Relaxed structures from a DFT study of H2S adsorbed on Si(100)-(2×1), with one Br on each dimer atom

They can include metastable forms and reference structures, such as a clean host or a free molecule. Learned potentials proposed many of the starting structures, and made any amorphous part.

A slab (Br8H18SSi56), relaxed in r2SCAN+rVV10 with the first 32 atoms held:
83
Lattice="10.8715 0 0 0 10.8715 0 0 0 28" pbc="T T F"
H 0.806 0.806 5.004
H 6.24 0.804 5
H 1.912 1.912 5.004
H 7.349 1.914 5
H 3.524 3.524 5.004
H 8.958 3.522 5
H 4.63 4.63 5.004
H 10.067 4.632 5
H 0.804 6.24 5
H 6.242 6.242 5.004
H 1.914 7.349 5
H 7.348 7.348 5.004
H 3.522 8.958 5
H 8.959 8.959 5.004
H 4.632 10.067 5
H 10.066 10.066 5.004
Si 0 0 5.927
Si 5.436 0 5.927
Si 2.718 2.718 5.927
Si 8.154 2.718 5.927
Si 0 5.436 5.927
Si 5.436 5.436 5.927
Si 2.718 8.154 5.927
Si 8.154 8.154 5.927
Si 4.077 1.359 7.286
Si 9.513 1.359 7.286
Si 1.359 4.077 7.286
Si 6.795 4.077 7.286
Si 4.077 6.795 7.286
Si 9.513 6.795 7.286
Si 1.359 9.513 7.286
Si 6.795 9.513 7.286
Si 8.132 0.022 8.643
Si 5.458 2.696 8.642
Si 10.85 2.74 8.643
Si 8.176 5.414 8.642
Si 2.696 5.458 8.643
Si 0.022 8.132 8.643
Si 5.414 8.176 8.643
Si 2.74 10.85 8.643
Si 1.359 1.359 9.921
Si 4.077 4.077 9.921
Si 6.795 6.795 9.921
Si 9.513 9.512 9.922
Si 6.795 1.359 10.078
Si 9.513 4.077 10.078
Si 1.359 6.795 10.078
Si 4.077 9.513 10.077
Si 0 0 11.242
Si 2.718 2.718 11.243
Si 5.436 5.436 11.242
Si 8.154 8.154 11.244
Si 5.436 0 11.475
Si 8.153 2.719 11.474
Si 0 5.436 11.475
Si 2.718 8.154 11.474
Si 9.578 1.293 12.722
Si 4.011 1.425 12.725
Si 1.425 4.011 12.724
Si 6.729 4.143 12.724
Si 4.143 6.73 12.722
Si 9.447 6.861 12.726
Si 6.86 9.448 12.724
Si 1.293 9.579 12.724
Si 2.214 0.505 13.934
Si 0.505 2.212 13.93
Si 4.932 3.223 13.934
Si 3.224 4.931 13.93
Si 7.647 5.942 13.934
Si 5.939 7.651 13.934
Si 10.366 8.661 13.934
Si 8.657 10.368 13.934
Br 8.141 0.013 16.031
Br 5.445 2.71 16.033
Br 10.849 2.728 16.028
Br 8.156 5.422 16.034
Br 2.708 5.458 16.028
Br 0.014 8.152 16.034
Br 5.423 8.166 16.03
Br 2.726 10.863 16.033
H 0.011 5.424 17.479
S 10.849 5.46 18.82
H 0.925 4.513 18.913

A slab (Br8H18SSi56), relaxed in r2SCAN+rVV10 with the first 32 atoms held:
83
Lattice="10.8715 0 0 0 10.8715 0 0 0 28" pbc="T T F"
H 0.806 0.806 5.004
H 6.24 0.804 5
H 1.912 1.912 5.004
H 7.349 1.914 5
H 3.524 3.524 5.004
H 8.958 3.522 5
H 4.63 4.63 5.004
H 10.067 4.632 5
H 0.804 6.24 5
H 6.242 6.242 5.004
H 1.914 7.349 5
H 7.348 7.348 5.004
H 3.522 8.958 5
H 8.959 8.959 5.004
H 4.632 10.067 5
H 10.066 10.066 5.004
Si 0 0 5.927
Si 5.436 0 5.927
Si 2.718 2.718 5.927
Si 8.154 2.718 5.927
Si 0 5.436 5.927
Si 5.436 5.436 5.927
Si 2.718 8.154 5.927
Si 8.154 8.154 5.927
Si 4.077 1.359 7.286
Si 9.513 1.359 7.286
Si 1.359 4.077 7.286
Si 6.795 4.077 7.286
Si 4.077 6.795 7.286
Si 9.513 6.795 7.286
Si 1.359 9.513 7.286
Si 6.795 9.513 7.286
Si 8.132 0.022 8.643
Si 5.458 2.696 8.643
Si 10.85 2.74 8.643
Si 8.176 5.414 8.643
Si 2.696 5.458 8.642
Si 0.022 8.132 8.643
Si 5.414 8.176 8.643
Si 2.74 10.85 8.643
Si 1.359 1.359 9.921
Si 4.077 4.077 9.921
Si 6.795 6.795 9.922
Si 9.513 9.513 9.922
Si 6.795 1.359 10.078
Si 9.513 4.077 10.078
Si 1.359 6.795 10.078
Si 4.077 9.513 10.078
Si 0 0 11.243
Si 2.719 2.718 11.242
Si 5.436 5.436 11.243
Si 8.154 8.154 11.244
Si 5.437 0 11.475
Si 8.154 2.718 11.475
Si 0 5.436 11.475
Si 2.718 8.154 11.474
Si 9.577 1.293 12.724
Si 4.011 1.425 12.723
Si 1.425 4.011 12.723
Si 6.73 4.144 12.724
Si 4.143 6.73 12.725
Si 9.447 6.861 12.726
Si 6.861 9.447 12.726
Si 1.293 9.577 12.724
Si 2.213 0.504 13.931
Si 0.504 2.213 13.931
Si 4.932 3.223 13.931
Si 3.223 4.931 13.932
Si 7.649 5.941 13.936
Si 5.941 7.649 13.936
Si 10.367 8.658 13.935
Si 8.659 10.367 13.935
Br 8.143 0.016 16.032
Br 5.442 2.707 16.032
Br 10.869 2.736 16.03
Br 2.708 5.44 16.033
Br 8.166 5.423 16.032
Br 0.017 8.142 16.031
Br 5.422 8.166 16.032
Br 2.735 10.87 16.031
H 2.894 2.89 17.822
H 1.696 1.695 18.741
S 2.61 2.607 19.104
